Relaxed surfaces of InSnO2 (R-3m)

Miller indices refer to the conventional cell with roughly a = 3.3 Å, c = 20.5 Å. A slab's termination, or an adsorbate's site, needn't be the most stable one. Unless it was free, the lattice is the bulk crystal's, which may come from another functional.

A (01-15) slab with CO added as an adsorbate (CIn8O17Sn8), relaxed in RPBE with the first 21 atoms held:
34
Lattice="6.7068 0 0 1.6767 8.4522 0 0 0 23.8632" pbc="T T F"
In 1.685 8.11 5.504
O 3.264 6.109 6.212
O 6.817 6.095 6.199
Sn 5.037 4.821 6.289
Sn 1.689 4.607 6.498
O 1.682 8.254 7.909
O 5.06 8.295 8.239
In 3.368 6.942 8.338
In 6.721 6.916 8.332
O 5.039 5.392 8.363
O 1.681 5.348 8.476
Sn 6.652 1.8 9.367
Sn 3.517 1.544 9.55
O 3.344 6.584 10.51
O 6.729 6.585 10.524
In 5.02 5.143 10.645
In 1.69 5.109 10.685
O 3.367 3.672 10.818
O 6.688 3.665 10.801
Sn 1.513 0.266 11.742
Sn 5.088 0.013 11.931
O 5.033 4.901 12.854
In 3.341 3.307 12.983
In 6.695 3.332 12.992
O 1.67 4.857 12.968
O 1.649 1.952 13.072
O 5.025 1.992 13.407
Sn 5.022 5.63 14.837
Sn 1.673 5.415 15.045
O 3.447 4.126 15.113
O 6.599 4.141 15.129
In 5.018 2.127 15.814
C 3.491 7.64 18.842
O 1.616 0.286 19.076

A (01-15) slab with CO added as an adsorbate (CIn8O17Sn8), relaxed in RPBE with the first 21 atoms held:
34
Lattice="6.7068 0 0 1.6767 8.4522 0 0 0 23.8632" pbc="T T F"
In 1.685 8.11 5.504
O 3.264 6.109 6.212
O 6.817 6.095 6.199
Sn 5.037 4.821 6.289
Sn 1.689 4.607 6.498
O 1.682 8.254 7.909
O 5.06 8.295 8.239
In 3.368 6.942 8.338
In 6.721 6.916 8.332
O 5.039 5.392 8.363
O 1.681 5.348 8.476
Sn 6.652 1.8 9.367
Sn 3.517 1.544 9.55
O 3.344 6.584 10.51
O 6.729 6.585 10.524
In 5.02 5.143 10.645
In 1.69 5.109 10.685
O 3.367 3.672 10.818
O 6.688 3.665 10.801
Sn 1.513 0.266 11.742
Sn 5.088 0.013 11.931
O 5.046 5.114 12.878
In 3.448 3.54 13.033
In 6.639 3.541 13.039
O 1.682 4.881 12.969
O 5.051 2.173 13.477
O 1.694 2.169 13.688
C 1.706 0.845 13.937
Sn 5.074 5.847 14.929
O 1.751 0.333 15.035
Sn 1.685 5.583 15.072
O 6.615 4.309 15.163
O 3.485 4.365 15.152
In 5.062 2.278 15.914

A (01-15) slab with CO2H added as an adsorbate (CHIn8O18Sn8), relaxed in RPBE with the first 21 atoms held:
36
Lattice="6.7068 0 0 1.6767 8.4522 0 0 0 23.8632" pbc="T T F"
In 1.685 8.11 5.504
O 3.264 6.109 6.212
O 6.817 6.095 6.199
Sn 5.037 4.821 6.289
Sn 1.689 4.607 6.498
O 1.682 8.254 7.909
O 5.06 8.295 8.239
In 3.368 6.942 8.338
In 6.721 6.916 8.332
O 5.039 5.392 8.363
O 1.681 5.348 8.476
Sn 6.652 1.8 9.367
Sn 3.517 1.544 9.55
O 3.344 6.584 10.51
O 6.729 6.585 10.524
In 5.02 5.143 10.645
In 1.69 5.109 10.685
O 3.367 3.672 10.818
O 6.688 3.665 10.801
Sn 1.513 0.266 11.742
Sn 5.088 0.013 11.931
O 1.681 4.908 12.867
O 5.017 5.123 12.863
In 3.447 3.561 13.056
In 6.634 3.605 13.103
O 5.075 2.187 13.418
O 1.735 2.276 13.945
Sn 1.664 5.941 14.794
Sn 5.019 5.977 14.872
O 3.356 4.591 15.098
O 6.686 4.664 15.084
C 1.663 1.845 15.212
In 5.157 0.766 15.378
O 0.897 0.929 15.557
H 2.882 3.282 15.762
O 2.47 2.403 16.115

A (01-15) slab with CO2H added as an adsorbate (CHIn8O18Sn8), relaxed in RPBE with the first 21 atoms held:
36
Lattice="6.7068 0 0 1.6767 8.4522 0 0 0 23.8632" pbc="T T F"
In 1.685 8.11 5.504
O 3.264 6.109 6.212
O 6.817 6.095 6.199
Sn 5.037 4.821 6.289
Sn 1.689 4.607 6.498
O 1.682 8.254 7.909
O 5.06 8.295 8.239
In 3.368 6.942 8.338
In 6.721 6.916 8.332
O 5.039 5.392 8.363
O 1.681 5.348 8.476
Sn 6.652 1.8 9.367
Sn 3.517 1.544 9.55
O 3.344 6.584 10.51
O 6.729 6.585 10.524
In 5.02 5.143 10.645
In 1.69 5.109 10.685
O 3.367 3.672 10.818
O 6.688 3.665 10.801
Sn 1.513 0.266 11.742
Sn 5.088 0.013 11.931
O 1.554 4.938 12.882
O 5.07 4.969 12.868
In 6.682 3.34 12.999
In 3.318 3.468 13.043
O 1.677 2.06 13.118
O 4.979 2.167 13.557
Sn 4.753 6.522 14.254
Sn 1.454 6.09 14.64
O 3.296 5.149 15.025
O 7.166 4.09 15.336
In 4.886 1.165 15.677
C 0.896 3.206 16.213
H 2.612 4.105 16.225
O 6.94 2.219 16.588
O 2.13 3.383 16.731
